Relaxed surfaces of Zr4N2O5 (P1)

Miller indices refer to the conventional cell with roughly a = 6.2 Å, b = 6.3 Å, c = 8.8 Å, alpha = 62.0°, beta = 118.0°, gamma = 109.6°. A slab's termination, or an adsorbate's site, needn't be the most stable one. Unless it was free, the lattice is the bulk crystal's, which may come from another functional.

A (1-11) slab (16 N, 40 O and 32 Zr atoms), relaxed in r2SCAN with the first 38 atoms held:
88
Lattice="7.3122 0 0 -3.6574 12.4348 0 0 0 25.9388" pbc="T T F"
O 5.281 4.917 10.658
O 3.695 8.048 10.768
N 2.042 11.389 10.92
O -0.006 1.996 11.076
O -2.102 11.42 11.058
Zr 5.403 0.948 11.381
Zr 2.008 1.036 11.394
Zr 3.585 10.059 11.467
Zr -0.373 3.991 11.576
Zr 3.572 4.014 11.555
Zr -1.962 7.002 11.71
Zr 1.956 7.004 11.73
Zr 0.165 10.377 11.667
O 0.052 6 12.008
O -1.528 9.036 12.047
N 1.675 9.036 12.185
O 0.014 12.39 12.362
O 2.157 2.981 12.542
O 5.264 3.178 12.535
N 3.621 5.986 12.546
O 5.914 0.819 13.393
N 3.735 10.247 13.528
O 1.631 0.702 13.604
O 0.045 3.834 13.714
N -1.608 7.174 13.867
O 1.56 7.205 14.004
O -0.001 10.217 14.022
Zr -1.904 9.169 14.327
Zr 2.012 9.257 14.341
Zr -0.065 5.844 14.413
Zr -0.369 12.211 14.523
Zr 3.576 12.234 14.502
Zr 3.827 6.162 14.613
Zr 1.7 2.788 14.656
Zr 5.618 2.79 14.677
O 3.714 1.786 14.955
O 2.134 4.821 14.994
N 5.337 4.821 15.132
N -0.021 6.091 7.624
O -1.861 9.115 7.806
N 1.93 3.154 7.901
O 1.937 9.118 7.876
O 0.015 12.145 7.928
O 5.002 3.368 8.087
O 3.642 6.204 8.136
Zr 3.52 1.846 8.446
Zr 1.677 5.149 8.498
Zr 5.608 5.244 8.546
Zr 0.046 8.033 8.451
Zr 3.769 8.252 8.612
Zr 0.223 2.14 8.794
Zr 1.686 11.098 8.832
O 5.93 0.775 8.872
Zr -1.626 11.116 8.915
O 3.724 10.337 9.222
N 1.661 0.806 9.255
O -0.017 4.104 9.497
O -1.518 7.221 9.592
N -0.009 10.082 9.625
O 1.392 7.24 9.708
N 3.755 1.994 10.533
O 2.206 4.951 10.492
O 3.708 8.164 15.344
O 2.108 11.213 15.418
N -0.053 1.796 15.541
O -2.042 11.407 15.471
O -1.271 9.079 16.316
N 0.06 6.145 16.448
O 1.616 8.943 16.519
O 0.086 12.132 16.578
N 2.064 2.988 16.81
O 3.631 5.875 16.859
O 5.103 3.008 17.172
Zr 1.671 5.103 17.164
Zr 5.675 5.127 17.217
Zr 3.505 1.662 17.271
Zr 3.525 7.971 17.461
Zr 1.777 10.984 17.483
Zr 0.203 1.94 17.626
Zr -0.002 8.192 17.616
Zr -1.593 11.074 17.57
O 3.754 10.034 17.895
O 6.046 0.414 17.974
O 0.033 4.074 18.138
O -1.884 7.14 18.142
N 1.793 0.638 18.162
O 1.883 7.073 18.299
N 0.073 10.14 18.438

A (021) slab (16 N, 40 O and 32 Zr atoms), relaxed in r2SCAN with the first 40 atoms held:
88
Lattice="6.3131 0 0 -0.1648 14.25 0 0 0 25.9137" pbc="T T F"
O 1.157 1.597 10.643
O 1.026 12.632 10.701
N 0.87 9.111 10.884
N 4.222 10.594 10.905
Zr 6.159 0.048 11.135
O 4.255 7.501 11.165
Zr 3.124 12.463 11.24
Zr -0.053 10.912 11.346
Zr 3.367 5.322 11.448
Zr 6.219 7.178 11.389
Zr 2.933 9.078 11.469
Zr 0.047 3.442 11.626
Zr 3.114 1.893 11.719
N 2.06 3.789 12.043
N 5.393 5.24 12.049
O 1.903 6.859 12.046
O 5.253 1.723 12.24
O 5.101 12.8 12.303
O 2.274 14.092 12.396
O 2.176 11.029 12.458
O 6.189 7.41 13.507
O 6.103 10.481 13.456
O 3.195 8.741 13.621
O 3.229 5.526 13.68
N 3.073 2.005 13.862
N 0.112 3.489 13.883
O 0.145 0.395 14.143
Zr 1.884 7.192 14.113
Zr 5.327 5.357 14.218
Zr 2.15 3.806 14.324
Zr 2.109 0.072 14.367
Zr 5.136 1.972 14.447
Zr 5.405 12.466 14.426
Zr 2.085 10.586 14.604
Zr 5.153 9.037 14.697
N 4.098 10.933 15.021
N 1.118 12.385 15.027
O 3.941 14.003 15.025
O 0.978 8.867 15.218
O 0.991 5.694 15.281
O 2.304 6.812 7.244
O 5.202 5.436 7.651
N 2.217 3.481 7.801
O 2.059 10.602 7.763
N 5.185 1.97 7.885
O 5.194 8.718 7.886
O 2.176 0.31 7.985
Zr 1.147 5.333 8.241
Zr 3.972 7.073 8.232
Zr 4.177 0.221 8.495
Zr 0.9 2.041 8.511
Zr 4.234 3.741 8.452
Zr 1.27 12.443 8.581
Zr 0.838 9.114 8.715
Zr 4.086 10.455 8.791
N 6.134 10.955 9.025
O 5.98 13.921 9.041
N 3.305 12.44 9.114
O 2.94 8.707 9.274
O 3.02 5.602 9.406
O 0.375 6.921 9.382
O 0.2 3.885 9.465
O 4.104 3.334 10.448
O 4.127 0.37 10.47
O 4.363 3.924 15.409
O 4.264 6.994 15.375
O 1.83 3.31 16.303
O 2.084 0.399 16.421
O 5.441 1.671 16.484
O 5.317 12.731 16.585
N 5.078 9.12 16.753
N 2.148 10.645 16.794
Zr 4.068 0.125 17.125
Zr 4.206 11.008 17.139
Zr 1.027 12.533 17.307
Zr 1.172 5.146 17.42
Zr 4.199 7.131 17.387
Zr 0.871 9.183 17.423
Zr 4.283 3.504 17.494
Zr 1.027 1.817 17.684
N 3.23 5.256 17.838
O 6.213 6.769 17.78
O 2.501 8.083 17.938
O 3.082 12.785 18.019
O 3.26 1.842 18.183
N 6.265 3.65 18.187
O -0.028 10.96 18.22
O 0.409 0.064 18.358

A (001) slab (8 N, 20 O and 16 Zr atoms), relaxed in r2SCAN with the first 16 atoms held:
44
Lattice="6.3063 0 0 2.0738 5.9627 0 0 0 28.0249" pbc="T T F"
N 6.337 1.994 11.53
Zr 4.226 2.797 11.561
O 3.895 5.342 11.66
Zr 7.283 3.029 13.05
N 7.409 5.17 13.013
Zr 5.37 5.835 13.111
O 5.159 3.645 13.285
O 2.922 2.075 13.4
O 6.553 1.884 14.625
O 3.897 5.251 14.731
Zr 8.19 5.919 14.949
Zr 3.808 3.155 14.953
O 4.146 0.293 15.166
O 1.847 3.817 15.273
O 5.195 3.619 16.458
O 2.946 2.031 16.615
O 3.065 4.424 7.25
O 4.054 0.496 7.778
O 6.121 2.071 7.765
Zr 8.124 5.924 7.877
Zr 4.098 2.795 8.011
O 2.623 2.099 9.08
O 0.923 0.413 9.428
O 7.234 4.873 9.435
Zr 5.108 5.873 9.62
Zr 7.045 2.721 9.721
N 4.917 3.639 9.686
N 4.02 0.722 11.187
Zr 8.19 5.719 11.194
O 2.142 3.48 11.252
Zr 7.088 2.631 16.755
Zr 4.812 5.833 16.767
N 0.685 0.515 16.887
O 4.185 0.39 18.278
N 1.742 3.729 18.3
Zr 3.853 2.848 18.409
N 4.119 4.934 18.628
O 5.95 2.214 18.692
Zr 2.077 5.817 18.759
Zr 3.067 0.05 20.037
Zr 1.073 2.85 20.031
N 3.1 2.164 20.153
O 0.958 0.654 20.393
O 6.651 4.712 20.616

A (010) slab (8 N, 20 O and 16 Zr atoms), relaxed in r2SCAN with the first 15 atoms held:
44
Lattice="6.3131 0 0 -2.2032 7.7047 0 0 0 25.849" pbc="T T F"
Zr 4.221 1.217 11.229
O 5.301 3.053 11.299
Zr 1.086 2.689 11.731
O 1.947 4.857 11.868
O 0.137 0.896 12.299
Zr 3.956 4.421 12.343
O -1.046 6.041 12.488
O 3.062 2.588 12.841
O 4.064 0.004 13.008
O 0.235 3.745 13.426
Zr 0.911 5.898 13.594
O 3.05 5.539 14.009
Zr 4.157 7.362 14.108
N -0.143 7.521 14.626
Zr 3.367 1.46 14.67
O 0.071 2.355 7.763
O 2.278 6.376 7.855
Zr 5.308 0.466 8.209
O 0.946 0.018 8.54
Zr 1.986 1.804 8.757
N 4.061 2.052 8.934
Zr -0.772 3.675 9.245
Zr 2.01 5.515 9.692
O -0.008 5.683 9.704
N 1.255 3.418 9.762
O 3.961 4.895 10.23
N 2.95 7.436 10.172
Zr -1.311 7.089 10.633
N 2.194 1.022 10.679
N 5.413 1.124 15.151
O 4.149 3.527 15.204
Zr -0.209 3.246 15.412
O 1.786 2.578 15.628
N 0.773 5.162 15.591
N 4.258 6.459 16.177
Zr 2.828 4.913 16.252
Zr 0.025 6.825 16.65
O 3.343 0.991 16.814
Zr 5.484 0.311 17.16
O -0.163 2.508 17.408
O 1.981 6.477 17.544
Zr 1.828 2.183 17.628
O 2.829 3.817 17.942
O 1.091 0.277 18.114
